Relaxed surfaces of RbAlO2 (Fd-3m)

Miller indices refer to the conventional cell with roughly a = 8.0 Å. A slab's termination, or an adsorbate's site, needn't be the most stable one. Unless it was free, the lattice is the bulk crystal's, which may come from another functional.

A (110) slab (8 Al, 16 O and 8 Rb atoms), relaxed in r2SCAN+rVV10 with the first 14 atoms held:
32
Lattice="5.6583 0 0 0 8.0021 0 0 0 27.2167" pbc="T T F"
O 0 0 12.194
O 2.829 0 12.194
Al 4.244 1 12.194
Rb 1.415 3.001 12.194
Rb 4.244 5.001 12.194
Al 1.415 7.002 12.194
O 4.244 2.001 13.608
O 1.415 6.002 13.608
Rb 1.415 1 15.023
Al 4.244 3.001 15.023
O 0 4.001 15.023
O 2.829 4.001 15.023
Al 1.415 5.001 15.023
Rb 4.244 7.002 15.023
Rb 1.415 2.023 7.481
O 4.244 1.643 8.076
O 2.858 4 9.189
O 5.63 4 9.189
Al 4.244 2.865 9.281
Rb 4.244 7.354 9.447
Al 1.415 4.725 9.612
O 1.415 5.969 10.747
O 4.244 2.21 10.916
O 1.415 6.211 16.301
O 4.244 1.967 16.47
Al 4.244 0.724 17.604
Rb 1.415 3.353 17.769
Al 1.415 6.866 17.936
O 0.028 -0.001 18.028
O 2.801 -0.001 18.028
O 1.415 5.644 19.14
Rb 4.244 6.024 19.735

A (331) slab (12 Al, 24 O and 12 Rb atoms), relaxed in r2SCAN+rVV10 with the first 22 atoms held:
48
Lattice="5.6583 0 0 2.8292 12.332 0 0 0 27.8327" pbc="T T F"
O 2.829 5.192 11.622
O 5.658 5.192 11.622
O 4.244 11.358 11.622
Al 4.244 4.219 11.851
Rb 1.415 2.272 12.31
O 7.073 7.464 12.54
Rb 4.244 0.325 12.769
Al 4.244 10.709 13.228
O 4.244 3.57 13.457
O 2.829 9.736 13.457
O 5.658 9.736 13.457
Al 7.073 8.762 13.687
Rb 4.244 6.815 14.146
O 4.244 12.008 14.375
Rb 1.415 4.868 14.605
Al 4.244 2.921 15.064
O 2.829 1.947 15.293
O 5.658 1.947 15.293
O 7.073 8.113 15.293
Al 1.415 0.974 15.523
Rb 7.073 11.358 15.982
O 4.244 4.219 16.211
Rb 1.415 2.112 7.503
O 4.244 2.556 7.982
Rb 4.244 5.09 8.79
Al 4.244 1.693 9.461
O 2.867 0.556 9.658
O 5.62 0.556 9.658
O 7.073 7.081 9.797
Al 4.244 12.31 10.231
Rb 7.073 9.763 10.566
O 4.244 2.74 10.877
Rb 4.244 7.746 10.977
Al 7.073 6.195 11.286
Al 7.073 7.536 16.927
Al 4.244 5.687 17.025
Rb 4.244 9.473 16.977
O 1.415 0.156 17.074
O 2.805 6.51 17.17
O 5.683 6.51 17.17
Rb 1.415 3.163 17.81
O 7.073 8.932 17.973
Al 4.244 12.231 18.821
Al 7.073 10.327 18.928
O 2.848 11.156 19.136
O 5.639 11.156 19.136
O 1.415 1.362 19.716
Rb 4.244 1.081 20.425

A (100) slab (6 Al, 12 O and 6 Rb atoms), relaxed in r2SCAN+rVV10 with the first 10 atoms held:
24
Lattice="5.6583 0 0 0 5.6583 0 0 0 27.9031" pbc="T T F"
O 4.244 1.415 11.951
O 4.244 4.244 11.951
Al 4.244 0 12.951
Rb 1.415 2.829 12.951
O 0 0 13.952
O 2.829 0 13.952
Al 1.415 0 14.952
Rb 4.244 2.829 14.952
O 1.415 1.415 15.952
O 1.415 4.244 15.952
O 1.415 0.743 8.575
Rb 4.244 5.581 8.677
Al 1.415 2.258 9.267
O 0.015 2.972 9.927
O 2.814 2.972 9.927
Al 4.244 2.84 10.936
Rb 1.415 5.315 11.057
Rb 4.244 5.315 16.846
Al 1.415 2.84 16.967
O 2.844 2.972 17.976
O 5.644 2.972 17.976
Al 4.244 2.258 18.636
Rb 1.415 5.581 19.226
O 4.244 0.743 19.328

A (331) slab (24 Al, 48 O and 24 Rb atoms), relaxed in r2SCAN+rVV10 with the first 34 atoms held:
96
Lattice="11.3167 0 0 2.8292 12.332 0 0 0 26.9148" pbc="T T F"
O 4.244 12.008 11.622
O 9.902 12.008 11.622
Rb 1.415 4.868 11.851
Rb 7.073 4.868 11.851
Al 4.244 2.921 12.31
Al 9.902 2.921 12.31
O 2.829 1.947 12.54
O 5.658 1.947 12.54
O 8.487 1.947 12.54
O 11.317 1.947 12.54
O 7.073 8.113 12.54
O 12.731 8.113 12.54
Al 1.415 0.974 12.769
Al 7.073 0.974 12.769
Rb 7.073 11.358 13.228
Rb 12.731 11.358 13.228
O 4.244 4.219 13.457
O 9.902 4.219 13.457
Rb 4.244 9.411 13.687
Rb 9.902 9.411 13.687
Al 7.073 7.464 14.146
Al 12.731 7.464 14.146
O 1.415 0.325 14.375
O 7.073 0.325 14.375
O 2.829 6.491 14.375
O 5.658 6.491 14.375
O 8.487 6.491 14.375
O 11.317 6.491 14.375
Al 4.244 5.517 14.605
Al 9.902 5.517 14.605
Rb 1.415 3.57 15.064
Rb 7.073 3.57 15.064
O 7.073 8.762 15.293
O 12.731 8.762 15.293
Rb 3.948 8.557 8.328
Rb 9.704 8.636 8.287
O 4.122 2.457 8.467
Rb 6.981 11.915 8.476
O 5.07 5.426 8.618
O 10.816 5.611 8.66
O 7.986 4.829 8.814
O 4.212 11.294 8.82
O 9.875 11.318 8.823
Al 6.643 5.896 8.938
O 2.318 4.754 9.008
Al 12.474 5.951 8.986
Al 3.995 4.029 9.125
Al 9.597 4.613 9.301
Rb 12.59 11.94 9.302
Rb 1.659 1.728 9.519
Rb 6.552 1.796 9.552
O 12.74 7.444 9.723
O 7.04 7.317 9.776
Al 4.133 10.723 10.45
Al 9.737 10.733 10.446
O 8.228 9.813 10.625
O 9.927 3.713 10.672
O 2.562 9.9 10.687
O 5.304 9.412 10.767
O 10.991 9.479 10.777
O 4.331 3.933 10.857
Al 6.9 8.743 10.914
Al 12.586 8.789 10.935
Rb 4.135 6.796 11.529
Rb 9.785 7.018 11.673
Rb 4.361 1.42 15.242
Rb 10.01 1.642 15.386
Al 4.389 11.981 15.979
Al 10.075 12.026 16.001
O 9.815 4.505 16.058
O 5.984 11.291 16.138
O 11.671 11.358 16.148
O 4.219 4.725 16.243
O 3.096 10.869 16.228
O 8.747 10.957 16.29
Al 7.238 10.037 16.469
Al 12.842 10.047 16.465
O 7.106 1.121 17.139
O 1.406 0.993 17.192
Rb 7.594 6.642 17.362
Rb 12.487 6.709 17.396
Al 4.549 3.824 17.614
Rb 4.385 8.829 17.613
Al 10.151 4.409 17.79
Al 1.672 2.487 17.929
O 11.828 3.684 17.907
Al 7.503 2.542 17.977
O 6.159 3.608 18.1
O 7.1 9.452 18.091
O 12.763 9.476 18.095
O 3.329 2.826 18.255
O 9.076 3.011 18.297
O 10.024 5.981 18.448
Rb 9.994 8.855 18.439
Rb 7.271 12.134 18.628
Rb 13.027 12.213 18.586
